Relaxed structures from a DFT study of Mg on B's site in Al7BN8 (Cm)

They can include metastable forms and reference structures, such as a clean host or a free molecule. Learned potentials proposed many of the starting structures, and made any amorphous part.

A periodic cell (Al42B5MgN48, charge -1), relaxed in r2SCAN:
96
Lattice="9.7657 0 0.0055 4.8829 -9.1373 0.0027 -0.0177 0 -10.5579" pbc="T T T"
Al 0.002 -0.001 -10.55
Al 5 -6.082 -10.539
N 12.896 -6.089 -10.535
Al 9.885 -3.055 -10.534
N 8.014 -3.049 -10.537
N 3.115 -0.001 -10.52
Al 4.998 0.001 -10.539
Al 7.374 -7.585 -9.683
N 10.402 -7.591 -9.673
Al 12.259 -7.586 -9.662
Al 2.492 -1.554 -9.685
Al 7.378 -1.552 -9.665
N 5.521 -1.545 -9.677
N 5.482 -7.627 -9.637
Al 2.485 -4.611 -9.637
N 10.366 -4.599 -9.623
N 5.484 -4.539 -9.626
Al 7.368 -4.528 -9.635
N 10.366 -1.509 -9.632
N 8.036 -7.422 -7.979
N 3.153 -1.718 -7.98
Al 4.882 -7.595 -7.859
Al 9.874 -7.567 -7.89
Al 4.991 -1.569 -7.894
Al 9.764 -1.541 -7.855
N 12.737 -7.479 -7.807
N 3.025 -4.762 -7.791
Al 4.936 -4.583 -7.849
Al 9.819 -4.555 -7.846
N 7.907 -4.377 -7.789
N 7.852 -1.658 -7.81
N 5.389 -9.135 -7.017
N 5.536 -6.095 -6.998
N 10.597 -6.069 -6.997
B 12.211 -6.095 -7.007
Al 7.385 -6.024 -7.003
Al 2.5 -3.116 -7.006
N 5.713 -3.066 -6.999
B 7.326 -3.045 -7.009
N 10.417 -3.042 -6.994
Mg 2.556 -0.001 -7.018
N 5.472 0 -6.992
Al 7.366 0 -6.971
N 12.758 -6.098 -5.389
N 7.874 -3.04 -5.392
Al 4.887 -6.099 -5.278
N 8.004 -6.093 -5.254
Al 9.886 -6.09 -5.254
N 3.121 -3.045 -5.257
Al 5.002 -3.048 -5.255
Al 9.768 -3.037 -5.275
Al 0.06 0.001 -5.247
Al 4.91 0.001 -5.203
N 7.949 0 -5.218
N 3.076 -0.001 -5.04
N 5.5 -4.598 -4.359
Al 7.381 -4.59 -4.373
Al 2.498 -4.548 -4.376
N 10.382 -4.539 -4.357
N 5.485 -7.592 -4.342
Al 7.38 -7.569 -4.294
N 10.401 -7.606 -4.331
Al 12.26 -7.63 -4.343
Al 2.495 -1.569 -4.297
N 5.518 -1.53 -4.334
Al 7.378 -1.507 -4.346
N 10.367 -1.544 -4.339
Al 4.957 -7.625 -2.566
Al 9.839 -7.59 -2.567
Al 4.958 -4.562 -2.584
Al 9.84 -4.575 -2.582
Al 4.956 -1.547 -2.57
Al 9.841 -1.513 -2.562
N 12.809 -7.742 -2.501
N 7.922 -7.45 -2.467
N 7.925 -4.678 -2.535
N 3.044 -4.461 -2.538
N 3.038 -1.692 -2.471
N 7.928 -1.398 -2.504
N 5.707 -6.084 -1.736
B 7.355 -6.078 -1.71
N 10.433 -6.078 -1.709
Al 12.272 -6.09 -1.698
B 2.471 -3.063 -1.711
N 5.55 -3.058 -1.711
N 10.59 -3.052 -1.732
Al 7.389 -3.049 -1.7
N 0.675 0.001 -1.713
Al 2.515 -0.002 -1.699
N 5.705 0.001 -1.742
B 7.348 -0.001 -1.715
N 7.865 -6.053 -0.159
N 2.983 -3.087 -0.162
N 7.889 0 -0.126
Al 9.765 -6.089 0.004
Al 4.883 -3.049 0.002

A periodic cell (Al42B5MgN48, charge +1), relaxed in r2SCAN:
96
Lattice="9.7657 0 0.0055 4.8829 -9.1373 0.0027 -0.0177 0 -10.5579" pbc="T T T"
Al 4.859 -9.122 -10.54
N 7.995 -9.106 -10.536
Al 9.885 -9.13 -10.524
Al 4.993 -6.069 -10.539
N 12.893 -6.076 -10.53
Al 4.872 -3.053 -10.541
Al 9.862 -3.056 -10.533
N 7.998 -3.021 -10.536
Al 2.429 -1.507 -9.883
N 10.39 -7.573 -9.694
Al 12.236 -7.566 -9.669
Al 7.37 -7.527 -9.737
N 5.485 -7.617 -9.642
Al 2.474 -4.609 -9.623
N 10.358 -4.591 -9.631
N 5.496 -4.537 -9.625
Al 7.374 -4.506 -9.637
N 5.425 -1.547 -9.601
Al 7.329 -1.55 -9.64
N 10.387 -1.502 -9.616
N 8.058 -7.315 -8.048
Al 4.822 -7.511 -7.895
Al 9.901 -7.538 -7.906
Al 9.74 -1.55 -7.851
N 12.73 -7.395 -7.826
N 3.043 -4.669 -7.796
Al 4.951 -4.552 -7.848
Al 9.834 -4.526 -7.849
N 7.925 -4.338 -7.792
N 7.851 -1.657 -7.812
Al 5.098 -1.496 -7.765
Mg 7.178 -8.849 -7.203
N 3.271 -1.434 -7.229
N 5.225 -9.086 -7.047
N 10.508 -9.051 -7.024
Al 12.36 -9.089 -6.976
N 5.537 -6.074 -6.993
B 12.186 -6.089 -7.01
Al 7.383 -5.957 -7.031
N 10.6 -6.035 -7
N 5.734 -3.065 -6.971
B 7.339 -3.036 -7.017
N 10.438 -3.015 -6.982
Al 2.504 -3.124 -6.86
N 3.193 -0.527 -5.671
N 12.737 -6.153 -5.369
N 7.89 -3.044 -5.388
Al 4.865 -6.109 -5.282
N 8.007 -6.092 -5.283
Al 9.889 -6.113 -5.267
Al 9.77 -3.057 -5.263
Al 4.998 -0.08 -5.318
N 3.138 -3.216 -5.157
Al 5.004 -3.095 -5.229
Al 0.039 -0.025 -5.241
N 7.952 -0.019 -5.193
N 10.323 -7.677 -4.362
N 5.519 -7.629 -4.357
Al 7.387 -4.566 -4.377
Al 12.217 -7.673 -4.337
N 5.517 -4.64 -4.341
N 10.361 -4.574 -4.346
Al 12.235 -4.649 -4.306
Al 2.503 -1.708 -4.348
N 5.529 -1.56 -4.334
N 10.395 -1.553 -4.348
Al 7.384 -1.528 -4.336
Al 7.322 -7.38 -4.225
Al 4.943 -7.638 -2.561
Al 9.853 -7.627 -2.572
Al 4.953 -4.559 -2.576
Al 9.827 -4.591 -2.576
Al 4.965 -1.55 -2.575
Al 9.845 -1.518 -2.568
N 12.799 -7.747 -2.503
N 7.948 -7.508 -2.509
N 7.911 -4.686 -2.533
N 3.034 -4.464 -2.488
N 3.044 -1.664 -2.512
N 7.936 -1.398 -2.497
N 5.703 -6.087 -1.741
N 10.424 -6.099 -1.728
Al 12.26 -6.103 -1.682
B 7.325 -6.002 -1.697
B 2.448 -3.098 -1.74
N 5.542 -3.054 -1.698
N 10.591 -3.058 -1.728
Al 7.38 -3.037 -1.701
N 0.664 -0.007 -1.701
Al 2.501 -0.002 -1.739
N 5.708 -0.02 -1.727
B 7.341 -0.02 -1.709
N 7.863 -6.021 -0.202
N 2.991 -3.076 -0.125
N 7.866 -0.006 -0.1
Al 9.765 -6.078 -0.015

A periodic cell (Al105B14MgN120, charge -1), relaxed in r2SCAN:
240
Lattice="9.7746 -9.1373 5.2844 -9.7746 -9.1373 -5.2844 4.8652 -9.1373 -10.5552" pbc="T T T"
N -1.747 -20.006 -13.265
N -1.747 -16.542 -13.265
Al 0.045 -22.862 -13.127
Al -4.889 -16.717 -13.146
Al 0.045 -13.688 -13.126
N 0.836 -21.344 -12.278
Mg -2.352 -18.274 -12.303
N 0.556 -18.275 -12.268
N -4.248 -15.219 -12.275
N 0.835 -15.206 -12.278
Al -2.4 -15.148 -12.276
N 2.981 -21.324 -10.671
N 2.98 -15.225 -10.671
N -1.921 -12.178 -10.671
Al -4.907 -15.233 -10.56
Al -0.026 -12.184 -10.552
N 3.117 -24.36 -10.533
Al 0.11 -21.316 -10.532
Al 4.871 -21.324 -10.548
Al -0.001 -18.274 -10.475
N 3.103 -18.275 -10.535
N -1.771 -15.233 -10.531
Al 0.11 -15.233 -10.531
Al 4.871 -15.225 -10.547
N 3.117 -12.189 -10.533
Al 4.869 -9.137 -10.54
N -1.833 -18.274 -10.315
N 5.48 -25.904 -9.635
Al 2.478 -22.871 -9.642
N 5.49 -22.82 -9.63
N 0.632 -19.796 -9.613
Al 2.495 -19.775 -9.635
N 5.476 -19.82 -9.63
N 0.632 -16.753 -9.613
Al 2.495 -16.775 -9.635
N -4.301 -16.724 -9.626
Al -2.409 -16.702 -9.567
N 5.475 -16.73 -9.63
N -4.284 -13.734 -9.64
Al -2.402 -13.736 -9.641
N 0.597 -13.681 -9.634
Al 2.478 -13.679 -9.642
N 5.49 -13.73 -9.63
N 0.589 -10.685 -9.64
Al 2.465 -10.702 -9.647
N 5.481 -10.645 -9.635
Al 4.937 -22.848 -7.853
Al -4.817 -13.698 -7.861
Al 0.058 -13.72 -7.855
Al 4.937 -13.702 -7.854
Al -4.817 -10.67 -7.861
Al 4.886 -10.694 -7.861
Al 0.074 -10.646 -7.854
N 3.021 -22.956 -7.803
N 7.901 -22.636 -7.78
N 7.909 -19.904 -7.796
Al 0.06 -19.819 -7.846
Al 4.943 -19.783 -7.848
Al 9.824 -19.804 -7.847
N 3.03 -19.67 -7.79
N 3.03 -16.88 -7.79
Al 4.943 -16.767 -7.848
Al 0.06 -16.731 -7.846
Al 9.824 -16.746 -7.847
N 7.909 -16.646 -7.796
N 7.901 -13.913 -7.78
N -1.854 -13.829 -7.796
N 3.021 -13.593 -7.802
N -6.734 -10.783 -7.81
N 2.979 -10.829 -7.806
N -1.847 -10.534 -7.799
N 2.979 -7.445 -7.807
N -1.862 -16.584 -7.736
N 0.649 -21.325 -6.979
Al 2.489 -21.319 -6.976
N 5.688 -21.313 -7.012
B 7.333 -21.311 -7.009
N 10.416 -21.314 -6.984
N 0.805 -18.275 -7.01
B 2.444 -18.275 -6.995
N 5.531 -18.275 -6.985
Al 7.37 -18.275 -6.972
N 10.58 -18.275 -7.003
N -4.077 -15.228 -7.005
B -2.433 -15.24 -6.976
N 0.65 -15.225 -6.979
Al 2.489 -15.232 -6.976
N 5.688 -15.237 -7.012
B 7.333 -15.238 -7.009
N 10.416 -15.235 -6.984
Al 7.374 -12.263 -6.993
B -7.312 -12.206 -7.005
N -4.226 -12.185 -7.005
Al -2.386 -12.183 -6.983
N 0.798 -12.191 -7.011
B 2.426 -12.176 -7.01
N 5.526 -12.193 -6.992
N -4.063 -9.137 -7.021
B -2.425 -9.137 -7.002
N 0.678 -9.137 -6.997
Al 2.538 -9.137 -6.976
N 5.361 -9.137 -7.02
N -6.788 -12.213 -5.467
N 2.97 -18.275 -5.397
N 12.736 -18.275 -5.38
N -1.916 -15.22 -5.371
N 7.853 -15.234 -5.387
N 2.964 -12.178 -5.398
N -1.878 -9.137 -5.416
N 2.964 -6.096 -5.398
N 3.13 -21.321 -5.252
Al 5.009 -21.321 -5.253
Al 4.871 -18.275 -5.269
Al -0.015 -15.227 -5.266
N 3.13 -15.229 -5.252
Al 5.009 -15.228 -5.253
Al 9.749 -15.227 -5.268
Al -4.886 -12.177 -5.288
N -1.75 -12.19 -5.256
Al 0.121 -12.191 -5.254
Al 4.868 -12.178 -5.276
N -6.635 -9.138 -5.252
Al -4.747 -9.138 -5.258
Al 0.015 -9.138 -5.283
Al 0.121 -6.085 -5.255
Al 0.121 -18.275 -5.248
N 8.007 -18.274 -5.248
Al 9.881 -18.274 -5.249
N 8.003 -12.178 -5.248
N 3.066 -9.137 -5.211
Al 4.939 -9.137 -5.235
N 0.608 -19.823 -4.352
Al 2.491 -19.83 -4.363
N 5.493 -19.772 -4.354
Al 7.375 -19.766 -4.356
Al -2.395 -16.782 -4.354
N 5.493 -16.777 -4.354
Al 7.375 -16.783 -4.356
N 0.608 -16.727 -4.352
Al 2.491 -16.72 -4.362
N 10.364 -16.726 -4.355
Al 12.239 -16.71 -4.363
N -4.288 -13.675 -4.351
Al -2.401 -13.666 -4.356
N 0.611 -13.732 -4.353
Al 2.491 -13.733 -4.371
N 5.491 -13.677 -4.356
Al 7.372 -13.675 -4.358
N 10.371 -13.731 -4.35
Al -7.269 -10.688 -4.422
N -4.223 -10.684 -4.392
Al -2.362 -10.684 -4.383
Al -7.269 -7.587 -4.422
N -4.223 -7.591 -4.392
Al -2.363 -7.59 -4.383
N 0.611 -4.543 -4.353
Al 2.491 -4.542 -4.371
N 5.474 -10.687 -4.342
Al 7.365 -10.709 -4.284
N 0.59 -10.644 -4.347
Al 2.468 -10.635 -4.348
N 0.589 -7.632 -4.347
Al 2.468 -7.639 -4.348
Al 0.075 -16.763 -2.572
Al 9.848 -16.766 -2.569
Al 4.957 -16.741 -2.577
Al 0.073 -13.693 -2.578
Al 4.957 -13.713 -2.577
Al 9.832 -13.692 -2.571
Al -4.773 -10.713 -2.621
Al 0.055 -10.668 -2.569
Al 4.944 -10.649 -2.567
Al -4.773 -7.562 -2.621
Al 0.055 -7.607 -2.569
Al 4.943 -7.624 -2.567
Al 0.073 -4.582 -2.578
N -1.845 -16.878 -2.512
N 7.927 -16.877 -2.514
N 3.041 -16.629 -2.525
N 3.038 -13.815 -2.534
N -1.841 -13.582 -2.518
N 7.919 -13.582 -2.513
N -1.861 -10.775 -2.517
N 7.913 -10.827 -2.452
N 3.028 -10.532 -2.508
N 3.028 -7.742 -2.508
N -1.862 -7.499 -2.518
N -1.841 -4.693 -2.518
N 3.038 -4.459 -2.533
N 0.661 -18.275 -1.707
Al 2.504 -18.275 -1.7
Al -2.383 -15.228 -1.702
N 0.82 -15.223 -1.739
B 2.463 -15.206 -1.721
N 5.548 -15.226 -1.72
Al 7.389 -15.228 -1.699
N 10.573 -15.221 -1.727
B 12.2 -15.236 -1.726
B -2.428 -12.199 -1.706
N 0.655 -12.181 -1.711
Al 2.497 -12.179 -1.7
N 5.698 -12.183 -1.721
B 7.341 -12.172 -1.693
Al -2.434 -9.137 -1.699
N 0.816 -9.138 -1.73
B 2.448 -9.137 -1.711
N 5.541 -9.137 -1.707
Al 7.382 -9.137 -1.686
B -2.428 -6.075 -1.706
N 0.655 -6.094 -1.711
Al 2.496 -6.095 -1.7
N 0.82 -3.052 -1.739
Al -2.383 -3.047 -1.702
N 2.986 -15.199 -0.183
N 7.859 -12.191 -0.087
N 2.979 -9.137 -0.113
Al 0.129 -15.225 0.021
Al 4.888 -15.235 -0.004
N 8.025 -15.221 0.028
N 3.132 -12.177 0.027
Al 5.009 -12.185 0.031
Al 9.759 -12.186 0.019
Al 0.119 -9.137 0.022
Al 4.879 -9.137 0.009
N 8.017 -9.137 0.042
N 3.132 -6.098 0.027
Al 5.009 -6.09 0.032
Al 0.129 -3.05 0.02
Al 2.505 -13.672 0.916
N 5.487 -13.737 0.933
Al 7.373 -13.746 0.928
Al 2.493 -10.687 0.919
N 5.498 -10.635 0.93
Al 7.38 -10.63 0.93
Al 2.493 -7.588 0.919
N 5.498 -7.639 0.93
Al 2.505 -4.604 0.916
Al 9.849 -10.649 2.712
N 7.93 -10.534 2.772
B 7.346 -9.137 3.576

A periodic cell (Al42B5MgN48, charge -1), relaxed in HSE06:
96
Lattice="9.7657 0 0.0055 4.8829 -9.1373 0.0027 -0.0177 0 -10.5579" pbc="T T T"
Al 0.003 0 -10.552
Al 5.004 -6.083 -10.538
N 12.897 -6.088 -10.535
Al 9.887 -3.055 -10.536
N 8.014 -3.05 -10.538
N 3.117 0 -10.523
Al 5.002 0 -10.54
Al 7.375 -7.583 -9.69
N 10.403 -7.59 -9.676
Al 12.261 -7.585 -9.662
Al 2.493 -1.555 -9.693
Al 7.378 -1.553 -9.665
N 5.52 -1.548 -9.679
N 5.481 -7.628 -9.636
Al 2.484 -4.612 -9.637
N 10.365 -4.599 -9.624
N 5.482 -4.538 -9.626
Al 7.368 -4.525 -9.634
N 10.365 -1.509 -9.634
N 8.039 -7.409 -7.985
N 3.156 -1.729 -7.988
Al 4.879 -7.592 -7.86
Al 9.879 -7.567 -7.891
Al 4.997 -1.572 -7.895
Al 9.762 -1.545 -7.857
N 12.733 -7.475 -7.803
N 3.023 -4.77 -7.789
Al 4.937 -4.585 -7.848
Al 9.82 -4.554 -7.845
N 7.906 -4.368 -7.786
N 7.85 -1.662 -7.807
N 5.536 -6.095 -6.997
N 10.6 -6.069 -6.996
B 12.21 -6.096 -7.01
Al 7.383 -6.016 -7
Al 2.5 -3.122 -7.004
N 5.717 -3.069 -6.999
B 7.326 -3.043 -7.012
N 10.418 -3.042 -6.995
N 0.495 0 -7.022
Mg 2.551 0 -7.021
N 5.468 -0.001 -6.99
Al 7.361 0 -6.969
N 12.754 -6.098 -5.393
N 7.871 -3.04 -5.396
Al 4.883 -6.099 -5.279
N 8.004 -6.093 -5.253
Al 9.887 -6.091 -5.253
N 3.122 -3.045 -5.257
Al 5.005 -3.048 -5.256
Al 9.766 -3.039 -5.276
Al 0.057 0 -5.246
Al 4.91 0 -5.199
N 7.945 0 -5.217
N 3.074 -0.001 -5.031
N 5.498 -4.597 -4.36
Al 7.38 -4.591 -4.373
Al 2.497 -4.546 -4.376
N 10.38 -4.54 -4.358
N 5.481 -7.592 -4.343
Al 7.377 -7.565 -4.289
N 10.399 -7.606 -4.328
Al 12.26 -7.63 -4.341
Al 2.494 -1.573 -4.291
N 5.517 -1.532 -4.331
Al 7.378 -1.508 -4.343
N 10.364 -1.546 -4.34
Al 4.959 -7.624 -2.566
Al 9.841 -7.59 -2.563
Al 4.961 -4.562 -2.584
Al 9.844 -4.576 -2.582
Al 4.958 -1.548 -2.567
Al 9.843 -1.514 -2.563
N 12.809 -7.748 -2.496
N 7.921 -7.44 -2.462
N 7.927 -4.682 -2.533
N 3.045 -4.456 -2.536
N 3.039 -1.698 -2.465
N 7.928 -1.39 -2.498
N 5.711 -6.084 -1.734
B 7.356 -6.076 -1.71
N 10.436 -6.078 -1.708
Al 12.275 -6.089 -1.698
B 2.473 -3.062 -1.712
N 5.554 -3.059 -1.711
N 10.594 -3.053 -1.732
Al 7.392 -3.048 -1.701
N 0.677 0 -1.714
Al 2.517 0 -1.7
N 5.71 0 -1.741
B 7.35 0 -1.715
N 7.863 -6.048 -0.165
N 2.981 -3.09 -0.168
N 7.888 0 -0.131
Al 9.764 -6.089 0.003
Al 4.881 -3.05 -0.001

A periodic cell (Al42B5MgN48, net moment 1 μB), relaxed in HSE06:
96
Lattice="9.7657 0 0.0055 4.8829 -9.1373 0.0027 -0.0177 0 -10.5579" pbc="T T T"
Al 5.007 -6.077 -10.544
N 12.902 -6.093 -10.537
Al 9.889 -3.062 -10.541
N 8.018 -3.046 -10.54
N 3.121 0 -10.523
Al 5.003 -0.001 -10.542
Al 7.379 -7.582 -9.705
N 10.402 -7.589 -9.671
Al 12.26 -7.589 -9.677
Al 2.495 -1.556 -9.707
Al 7.374 -1.551 -9.68
N 5.516 -1.549 -9.674
N 5.487 -7.629 -9.642
Al 2.487 -4.618 -9.642
N 10.368 -4.599 -9.622
N 5.485 -4.539 -9.625
Al 7.37 -4.521 -9.638
N 10.368 -1.509 -9.638
N 8.021 -7.411 -7.984
N 3.137 -1.726 -7.987
Al 9.875 -7.563 -7.896
Al 4.874 -7.531 -7.899
Al 4.943 -4.577 -7.85
Al 4.993 -1.575 -7.898
Al 9.749 -1.606 -7.895
N 12.738 -7.492 -7.802
N 3.028 -4.773 -7.788
Al 9.825 -4.561 -7.847
N 7.91 -4.365 -7.784
N 7.848 -1.648 -7.806
Mg 7.527 -9.135 -7.021
N 5.537 -6.089 -6.992
N 10.604 -6.076 -6.996
B 12.213 -6.081 -6.994
Al 7.384 -6.005 -6.995
Al 2.5 -3.131 -6.997
N 5.719 -3.063 -7
B 7.329 -3.054 -7.001
N 10.419 -3.048 -6.99
N 0.409 -0.001 -7.015
N 5.443 0 -6.987
Al 7.33 -0.002 -6.974
N 12.754 -6.097 -5.395
N 7.871 -3.042 -5.398
Al 4.883 -6.091 -5.272
N 8.009 -6.095 -5.255
N 3.126 -3.044 -5.257
Al 5.008 -3.047 -5.252
Al 9.765 -3.048 -5.27
Al 9.891 -6.091 -5.248
Al 0.069 -0.001 -5.169
Al 4.9 -0.001 -5.19
N 7.96 -0.001 -5.238
N 3.046 0.001 -5.037
N 5.504 -4.595 -4.361
Al 7.385 -4.594 -4.366
Al 2.502 -4.545 -4.368
N 10.387 -4.543 -4.358
N 5.487 -7.582 -4.337
Al 7.381 -7.552 -4.275
N 10.402 -7.614 -4.333
Al 12.266 -7.626 -4.34
Al 2.498 -1.586 -4.279
N 10.37 -1.556 -4.334
N 5.519 -1.524 -4.335
Al 7.383 -1.513 -4.343
Al 4.963 -7.619 -2.556
Al 9.849 -7.592 -2.56
Al 4.966 -4.56 -2.584
Al 9.849 -4.578 -2.581
Al 4.965 -1.547 -2.564
Al 9.845 -1.519 -2.553
N 12.814 -7.75 -2.501
N 7.93 -7.441 -2.458
N 7.934 -4.683 -2.531
N 3.052 -4.455 -2.533
N 3.046 -1.697 -2.462
N 7.931 -1.389 -2.504
N 5.716 -6.082 -1.734
B 7.362 -6.074 -1.708
N 10.442 -6.08 -1.71
Al 12.278 -6.088 -1.702
B 2.478 -3.063 -1.711
N 5.558 -3.058 -1.712
Al 7.395 -3.05 -1.705
N 10.599 -3.055 -1.731
N 0.68 -0.001 -1.716
Al 2.52 0 -1.701
N 5.714 0 -1.74
B 7.351 -0.001 -1.722
N 7.869 -6.046 -0.164
N 2.985 -3.093 -0.166
N 7.889 -0.001 -0.136
Al 9.77 -6.086 -0.002
Al 4.886 -3.053 -0.005
Al 0.02 -0.001 -0.001

A periodic cell (Al42B5MgN48, charge +1), relaxed in HSE06:
96
Lattice="9.7657 0 0.0055 4.8829 -9.1373 0.0027 -0.0177 0 -10.5579" pbc="T T T"
Al 4.858 -9.123 -10.541
N 7.995 -9.107 -10.533
Al 9.888 -9.131 -10.526
Al 4.998 -6.07 -10.542
N 12.896 -6.076 -10.527
Al 4.872 -3.058 -10.542
Al 9.863 -3.057 -10.534
N 7.997 -3.022 -10.534
Al 2.426 -1.511 -9.891
N 10.394 -7.575 -9.698
Al 12.24 -7.567 -9.67
Al 7.372 -7.521 -9.747
N 5.486 -7.618 -9.642
Al 2.474 -4.611 -9.621
N 10.357 -4.591 -9.63
N 5.496 -4.54 -9.622
Al 7.376 -4.508 -9.634
Al 7.326 -1.551 -9.641
N 5.421 -1.549 -9.601
N 10.387 -1.504 -9.614
N 8.068 -7.287 -8.062
Al 4.818 -7.509 -7.895
Al 9.909 -7.529 -7.911
Al 9.733 -1.551 -7.851
N 12.723 -7.386 -7.823
N 3.041 -4.673 -7.793
Al 4.951 -4.552 -7.845
Al 9.832 -4.527 -7.847
N 7.922 -4.325 -7.789
N 7.842 -1.657 -7.809
Al 5.1 -1.498 -7.763
Mg 7.18 -8.838 -7.211
N 3.277 -1.436 -7.212
N 5.22 -9.087 -7.048
Al 12.359 -9.084 -6.977
N 10.508 -9.046 -7.027
N 5.539 -6.075 -6.993
B 12.19 -6.085 -7.008
N 10.607 -6.032 -6.997
Al 7.383 -5.945 -7.031
N 5.738 -3.066 -6.971
B 7.338 -3.031 -7.015
N 10.44 -3.014 -6.985
Al 2.505 -3.125 -6.857
N 3.199 -0.543 -5.679
N 12.734 -6.154 -5.373
N 7.888 -3.044 -5.393
Al 4.862 -6.112 -5.283
N 8.005 -6.096 -5.284
Al 9.89 -6.115 -5.267
Al 9.769 -3.058 -5.266
Al 4.998 -0.083 -5.318
N 3.137 -3.221 -5.154
Al 5.003 -3.095 -5.232
Al 0.034 -0.028 -5.243
N 7.944 -0.02 -5.193
N 10.319 -7.679 -4.36
N 5.517 -7.633 -4.357
Al 7.387 -4.567 -4.379
Al 12.214 -7.674 -4.336
Al 12.233 -4.651 -4.304
N 5.517 -4.641 -4.343
N 10.358 -4.576 -4.346
Al 2.502 -1.712 -4.347
N 5.527 -1.563 -4.332
N 10.393 -1.554 -4.347
Al 7.383 -1.529 -4.333
Al 7.319 -7.379 -4.222
Al 4.942 -7.639 -2.56
Al 9.855 -7.627 -2.568
Al 4.953 -4.558 -2.577
Al 9.828 -4.591 -2.575
Al 4.965 -1.552 -2.573
Al 9.846 -1.519 -2.567
N 12.796 -7.753 -2.499
N 7.946 -7.506 -2.506
N 7.91 -4.69 -2.532
N 3.031 -4.458 -2.483
N 3.041 -1.672 -2.507
N 7.934 -1.393 -2.492
N 5.709 -6.088 -1.744
N 10.427 -6.099 -1.728
Al 12.262 -6.103 -1.678
B 7.326 -5.997 -1.701
B 2.45 -3.097 -1.739
N 5.545 -3.057 -1.697
N 10.597 -3.06 -1.727
Al 7.382 -3.038 -1.699
N 0.667 -0.007 -1.7
Al 2.503 -0.003 -1.737
N 5.716 -0.022 -1.727
B 7.344 -0.019 -1.709
N 7.861 -6.016 -0.213
N 2.99 -3.079 -0.131
N 7.865 -0.008 -0.107
Al 9.764 -6.078 -0.015

A periodic cell (Al42B5MgN48, charge -1), relaxed in DD-RSH-CAM:
96
Lattice="9.7657 0 0.0055 4.8829 -9.1373 0.0027 -0.0177 0 -10.5579" pbc="T T T"
Al 0.004 0 -10.551
Al 5.002 -6.084 -10.537
N 12.895 -6.089 -10.535
Al 9.885 -3.054 -10.535
N 8.012 -3.049 -10.538
N 3.116 0 -10.521
Al 5.001 -0.001 -10.538
Al 7.376 -7.582 -9.689
N 10.402 -7.59 -9.676
Al 12.258 -7.584 -9.662
Al 2.494 -1.556 -9.692
Al 7.375 -1.554 -9.666
N 5.519 -1.548 -9.679
N 5.482 -7.627 -9.636
Al 2.483 -4.613 -9.639
N 10.364 -4.597 -9.625
N 5.482 -4.54 -9.627
Al 7.366 -4.524 -9.636
N 10.366 -1.51 -9.633
N 8.039 -7.408 -7.985
N 3.156 -1.73 -7.988
Al 4.877 -7.593 -7.859
Al 9.878 -7.567 -7.892
Al 4.995 -1.572 -7.895
Al 9.76 -1.545 -7.857
N 12.733 -7.476 -7.805
N 3.023 -4.767 -7.791
Al 4.939 -4.587 -7.849
Al 9.821 -4.551 -7.846
N 7.906 -4.371 -7.788
N 7.85 -1.66 -7.808
N 5.536 -6.096 -6.997
N 10.598 -6.069 -6.997
B 12.208 -6.094 -7.011
Al 7.384 -6.017 -7.001
Al 2.501 -3.121 -7.004
N 5.716 -3.07 -7
B 7.325 -3.044 -7.013
N 10.419 -3.041 -6.995
N 0.488 0 -7.021
Mg 2.547 0 -7.019
N 5.468 -0.001 -6.991
Al 7.359 0 -6.969
N 12.756 -6.097 -5.391
N 7.873 -3.04 -5.394
Al 4.885 -6.099 -5.279
N 8.004 -6.094 -5.253
Al 9.888 -6.091 -5.253
N 3.122 -3.044 -5.257
Al 5.005 -3.048 -5.256
Al 9.768 -3.039 -5.276
Al 0.053 -0.001 -5.246
Al 4.909 -0.001 -5.198
N 7.942 0 -5.217
N 3.077 -0.001 -5.029
N 5.498 -4.597 -4.36
Al 7.38 -4.593 -4.373
Al 2.497 -4.545 -4.376
N 10.381 -4.541 -4.358
N 5.482 -7.594 -4.344
Al 7.378 -7.567 -4.289
N 10.399 -7.606 -4.328
Al 12.258 -7.631 -4.342
Al 2.495 -1.571 -4.291
N 5.517 -1.532 -4.331
Al 7.376 -1.507 -4.345
N 10.365 -1.544 -4.341
Al 4.961 -7.625 -2.567
Al 9.842 -7.589 -2.563
Al 4.963 -4.562 -2.585
Al 9.846 -4.576 -2.582
Al 4.96 -1.549 -2.567
Al 9.844 -1.513 -2.564
N 12.811 -7.745 -2.498
N 7.923 -7.443 -2.463
N 7.929 -4.68 -2.533
N 3.047 -4.458 -2.537
N 3.04 -1.695 -2.466
N 7.929 -1.392 -2.5
N 5.71 -6.085 -1.733
B 7.357 -6.078 -1.707
N 10.438 -6.078 -1.709
Al 12.275 -6.089 -1.698
B 2.474 -3.06 -1.71
N 5.555 -3.059 -1.712
N 10.593 -3.053 -1.73
Al 7.392 -3.048 -1.701
N 0.677 0 -1.714
Al 2.515 0 -1.696
N 5.709 0 -1.739
B 7.35 0 -1.714
N 7.866 -6.049 -0.163
N 2.984 -3.089 -0.166
N 7.89 0 -0.128
Al 9.766 -6.088 0.001
Al 4.883 -3.05 -0.002
